Relaxed structures: Al0.1875Ga0.8125N/Al0.625Ga0.375N on Al0.1875Ga0.8125N(10−10)

Each layer is strained to the substrate's lattice, and an alloy is one quasirandom cell.

Bulk Al0.625Ga0.375N, strained in its (10-10) plane (10 Al, 6 Ga and 16 N atoms), relaxed in r2SCAN+rVV10:
32
Lattice="10.284 0 0 0 6.334 0 0 -3.167 5.3761" pbc="T T T"
N 0.698 1.583 0.912
Al 3.837 1.583 0.901
N 5.765 1.584 0.942
Ga 9.009 1.583 0.91
N 0.698 4.75 0.912
Al 3.837 4.75 0.901
N 5.765 4.751 0.942
Ga 9.009 4.75 0.91
N 3.203 0 1.742
N 3.203 3.167 1.742
Al 1.292 0 1.79
Al 6.407 0 1.783
N 8.321 0 1.82
Al 1.292 3.167 1.79
Al 6.407 3.167 1.783
N 8.321 3.167 1.82
N 0.653 0 3.586
Ga 3.837 -0.001 3.589
N 5.797 0.001 3.56
Al 9.014 0 3.579
N 0.653 3.167 3.586
Ga 3.837 3.166 3.589
N 5.797 3.168 3.56
Al 9.014 3.167 3.579
N 8.416 -1.583 4.432
N 8.416 1.584 4.432
Al 1.265 -1.584 4.474
N 3.175 -1.584 4.51
Ga 6.44 -1.582 4.481
Al 1.265 1.583 4.474
N 3.175 1.583 4.51
Ga 6.44 1.585 4.481

A superlattice of the two layers (26 Al, 38 Ga and 64 N atoms), relaxed in r2SCAN:
128
Lattice="10.284 0 0 0 6.334 0 0 0 21.7171" pbc="T T T"
N 0.712 1.587 0.924
Ga 3.822 1.588 0.929
N 5.781 1.584 0.912
Ga 9.032 1.586 0.91
N 0.712 4.747 0.924
Ga 3.822 4.746 0.929
N 5.781 4.75 0.912
Ga 9.032 4.748 0.91
Al 1.282 0 1.815
N 3.17 0 1.838
Ga 6.425 0 1.824
N 8.377 0 1.814
Al 1.293 3.167 1.821
Ga 6.415 3.167 1.834
N 8.367 3.167 1.818
N 3.188 3.167 1.889
N 0.678 0 3.609
Ga 9.009 0 3.649
N 0.671 3.167 3.607
Ga 9.01 3.167 3.648
Ga 3.849 0 3.657
N 5.798 0 3.654
Al 3.845 3.167 3.659
N 5.741 3.167 3.656
Ga 1.296 1.586 4.562
N 3.247 1.618 4.557
Ga 6.419 1.59 4.571
N 8.375 1.585 4.569
Ga 1.296 4.748 4.562
N 3.247 4.716 4.557
Ga 6.419 4.744 4.571
N 8.375 4.749 4.569
N 0.703 1.581 6.432
Ga 3.838 1.583 6.411
N 5.789 1.584 6.404
Ga 9.025 1.582 6.397
N 0.703 4.753 6.432
Ga 3.838 4.751 6.411
N 5.789 4.75 6.404
Ga 9.025 4.752 6.397
Al 1.295 0 7.308
Ga 6.424 0 7.32
N 8.373 0 7.31
Al 1.284 3.167 7.306
N 3.171 3.167 7.319
Ga 6.433 3.167 7.314
N 8.382 3.167 7.308
N 3.19 0 7.357
N 0.68 0 9.094
Al 3.842 0 9.136
N 5.738 0 9.139
Ga 9.015 0 9.137
N 0.685 3.167 9.099
Ga 3.846 3.167 9.143
N 5.796 3.167 9.141
Ga 9.013 3.167 9.14
Ga 1.308 1.58 10.05
Ga 1.308 4.754 10.05
N 3.267 1.545 10.058
Ga 6.408 1.576 10.06
N 8.366 1.581 10.052
N 3.267 4.789 10.058
Ga 6.408 4.758 10.06
N 8.366 4.753 10.052
N 0.681 1.583 11.906
Al 3.844 1.579 11.854
N 5.761 1.583 11.91
Ga 8.993 1.583 11.884
N 0.681 4.751 11.906
Al 3.844 4.755 11.854
N 5.761 4.751 11.91
Ga 8.993 4.751 11.884
N 3.195 0 12.695
Al 6.402 0 12.75
N 3.196 3.167 12.684
Al 6.402 3.167 12.747
Al 1.286 0 12.766
N 8.312 0 12.795
Al 1.286 3.167 12.763
N 8.312 3.167 12.793
Ga 3.827 0 14.546
N 5.786 0 14.523
Al 9.006 0 14.548
Ga 3.826 3.167 14.541
N 5.786 3.167 14.521
Al 9.006 3.167 14.546
N 0.645 0 14.558
N 0.646 3.167 14.556
Al 1.255 1.584 15.445
Ga 6.429 1.584 15.442
N 8.407 1.584 15.399
Al 1.255 4.75 15.445
Ga 6.429 4.75 15.442
N 8.407 4.75 15.399
N 3.165 1.584 15.466
N 3.165 4.75 15.466
Al 3.827 1.584 17.234
Al 3.827 4.75 17.234
N 0.69 1.583 17.258
N 5.754 1.583 17.278
Ga 8.999 1.583 17.252
N 0.69 4.751 17.258
N 5.754 4.751 17.278
Ga 8.999 4.751 17.252
Al 1.284 0 18.135
N 3.195 0 18.077
Al 6.395 0 18.119
Al 1.284 3.167 18.135
N 3.195 3.167 18.075
Al 6.396 3.167 18.118
N 8.31 0 18.162
N 8.31 3.167 18.161
N 0.641 0 19.931
Ga 3.833 0 19.923
N 5.793 0 19.896
Al 9.006 0 19.918
N 0.64 3.167 19.93
Ga 3.834 3.167 19.917
N 5.794 3.167 19.894
Al 9.006 3.167 19.917
Al 1.248 1.585 20.817
N 3.149 1.587 20.82
Ga 6.445 1.584 20.811
N 8.421 1.584 20.775
Al 1.248 4.749 20.817
N 3.149 4.747 20.82
Ga 6.445 4.75 20.811
N 8.421 4.75 20.775
